Relaxed structures: Ag2B2SSe3

In Ag2B2SSe3, one Se atom in 12 (site 1 of 2) was replaced by Sb or Te. All runs used one cell of 32 atoms, in which the atoms and the lattice relaxed.

Ag2B2SSe3 (C2), relaxed in SG4 (VASP):
{"group": "C2", "cell": {"a": 10.188, "b": 5.731, "c": 5.539, "beta": 119.59}, "sites": [["Ag", "4c", 0.1089, 0.0146, 0.8889], ["B", "4c", 0.122, 0.4769, 0.386], ["S", "2b", 0, 0.3106, 0.5], ["Se", "2a", 0, 0.6397, 0], ["Se", "4c", 0.235, 0.7471, 0.6628]]}

Sb substituting for Se (site 1 of 2) in Ag2B2SSe3 (C2), 1 in 12, spin-polarized, relaxed in r2SCAN (VASP):
32
Lattice="-2.509 5.8196 5.0807 -2.509 -5.8196 5.0807 10.2652 0 -0.502" pbc="T T T"
Ag 8.75 0.076 0.106
Se 6.973 -1.517 1.399
Se 1.869 1.41 1.603
B 5.442 -0.145 1.772
S 8.986 1.826 2.023
S 3.877 -1.098 2.35
B 7.49 -3.071 2.708
B 7.472 2.789 2.723
B 2.34 -0.138 2.963
Se 5.93 1.416 3.096
Se 0.734 -1.46 3.184
Ag 4.045 3.044 4.21
Ag 4.079 -2.773 4.252
Ag -1.14 0.056 4.403
Sb 2.624 -4.944 4.83
Se 2.624 0.819 4.83
Se -2.509 -2.144 5.081
Se -2.509 3.751 5.081
Ag 6.387 0.056 5.256
Ag 1.168 -2.773 5.407
Ag 1.203 3.044 5.449
Se 4.514 -1.46 6.476
Se -0.682 1.416 6.563
B 2.907 -0.138 6.696
B -2.224 2.789 6.936
B -2.243 -3.071 6.951
S 1.37 -1.098 7.309
S -3.739 1.826 7.637
B -0.195 -0.145 7.888
Se 3.378 1.41 8.057
Se -1.726 -1.517 8.26
Ag -3.502 0.076 9.553

Sb substituting for Se (site 1 of 2) in Ag2B2SSe3 (C2), 1 in 12, spin-polarized, relaxed in PBEsol (VASP):
32
Lattice="-2.4536 5.7341 4.9883 -2.4536 -5.7341 4.9883 10.2451 0 -0.3909" pbc="T T T"
Ag 8.761 0.079 0.182
Se 7 -1.488 1.433
Se 1.913 1.404 1.581
B 5.455 -0.15 1.82
S 8.99 1.763 2.079
S 3.897 -1.117 2.361
B 7.507 -3.032 2.744
B 7.486 2.745 2.752
B 2.369 -0.139 2.941
Se 5.925 1.41 3.135
Se 0.744 -1.425 3.169
Ag 4.053 3.013 4.201
Ag 4.084 -2.727 4.25
Ag -1.117 0.07 4.343
Sb 2.669 -4.893 4.793
Se 2.669 0.819 4.793
Se -2.454 -2.101 4.988
Se -2.454 3.705 4.988
Ag 6.455 0.07 5.242
Ag 1.254 -2.727 5.336
Ag 1.285 3.013 5.384
Se 4.594 -1.425 6.417
Se -0.587 1.41 6.451
B 2.969 -0.139 6.645
B -2.169 -3.032 6.842
B -2.148 2.745 6.834
S 1.441 -1.117 7.225
S -3.652 1.763 7.507
B -0.117 -0.15 7.766
Se 3.425 1.404 8.005
Se -1.662 -1.488 8.153
Ag -3.423 0.079 9.404

Te substituting for Se (site 1 of 2) in Ag2B2SSe3 (C2), 1 in 12, relaxed in r2SCAN (VASP):
32
Lattice="-2.5555 5.8045 5.0945 -2.5555 -5.8045 5.0945 10.3204 0 -0.5714" pbc="T T T"
Ag 8.816 0.071 0.069
Se 6.995 -1.497 1.339
Se 1.805 1.391 1.596
B 5.444 -0.133 1.723
S 9.01 1.827 1.981
S 3.873 -1.078 2.289
B 7.524 -3.062 2.632
B 7.485 2.776 2.673
B 2.322 -0.136 2.943
Se 5.932 1.412 3.046
Se 0.75 -1.488 3.192
Ag 4.221 -2.734 4.156
Ag 4.038 3.014 4.186
Ag -1.14 0.026 4.403
Te 2.605 -4.871 4.809
Se 2.605 0.811 4.809
Se -2.555 -2.137 5.095
Se -2.555 3.74 5.095
Ag 6.35 0.026 5.214
Ag 1.172 3.014 5.432
Ag 0.988 -2.734 5.462
Se 4.459 -1.488 6.426
Se -0.723 1.412 6.572
B 2.887 -0.136 6.675
B -2.276 2.776 6.945
B -2.314 -3.062 6.985
S 1.337 -1.078 7.329
S -3.8 1.827 7.637
B -0.234 -0.133 7.895
Se 3.405 1.391 8.022
Se -1.786 -1.497 8.278
Ag -3.607 0.071 9.548

Te substituting for Se (site 1 of 2) in Ag2B2SSe3 (C2), 1 in 12, relaxed in PBEsol (VASP):
32
Lattice="-2.4958 5.7141 4.9996 -2.4958 -5.7141 4.9996 10.3108 0 -0.4447" pbc="T T T"
Ag 8.85 0.079 0.149
Se 7.039 -1.461 1.386
Se 1.856 1.389 1.579
B 5.462 -0.143 1.776
S 9.027 1.756 2.055
S 3.897 -1.103 2.303
B 7.554 -3.023 2.677
B 7.511 2.723 2.714
B 2.357 -0.138 2.921
Se 5.932 1.406 3.089
Se 0.754 -1.444 3.17
Ag 4.224 -2.679 4.178
Ag 4.054 2.981 4.196
Ag -1.124 0.04 4.358
Te 2.66 -4.807 4.777
Se 2.66 0.805 4.777
Se -2.496 -2.101 5
Se -2.496 3.682 5
Ag 6.443 0.04 5.196
Ag 1.095 -2.679 5.377
Ag 1.265 2.981 5.359
Se 4.565 -1.444 6.385
Se -0.612 1.406 6.465
B 2.962 -0.138 6.633
B -2.192 2.723 6.841
B -2.235 -3.023 6.878
S 1.422 -1.103 7.251
S -3.708 1.756 7.5
B -0.143 -0.143 7.779
Se 3.463 1.389 7.975
Se -1.72 -1.461 8.169
Ag -3.531 0.079 9.406

Te substituting for Se (site 1 of 2) in Ag2B2SSe3 (C2), 1 in 12, relaxed in SG4 (VASP):
32
Lattice="-2.4933 5.7218 5.0268 -2.4933 -5.7218 5.0268 10.1681 0 -0.5143" pbc="T T T"
Ag 8.734 0.089 0.059
Se 6.95 -1.458 1.363
Se 1.848 1.405 1.589
B 5.374 -0.155 1.749
S 8.886 1.747 1.995
S 3.825 -1.115 2.288
B 7.428 -3.035 2.635
B 7.39 2.719 2.668
B 2.306 -0.139 2.911
Se 5.812 1.413 3.037
Se 0.701 -1.433 3.145
Ag 4.105 -2.666 4.197
Ag 3.964 3.001 4.196
Ag -1.148 0.051 4.395
Te 2.591 -4.845 4.77
Se 2.591 0.794 4.77
Se -2.493 -2.121 5.027
Se -2.493 3.667 5.027
Ag 6.329 0.051 5.144
Ag 1.077 -2.666 5.342
Ag 1.217 3.001 5.343
Se 4.48 -1.433 6.394
Se -0.631 1.413 6.502
B 2.875 -0.139 6.628
B -2.247 -3.035 6.905
B -2.209 2.719 6.872
S 1.356 -1.115 7.251
S -3.705 1.747 7.544
B -0.192 -0.155 7.791
Se 3.334 1.405 7.95
Se -1.769 -1.458 8.177
Ag -3.552 0.089 9.48
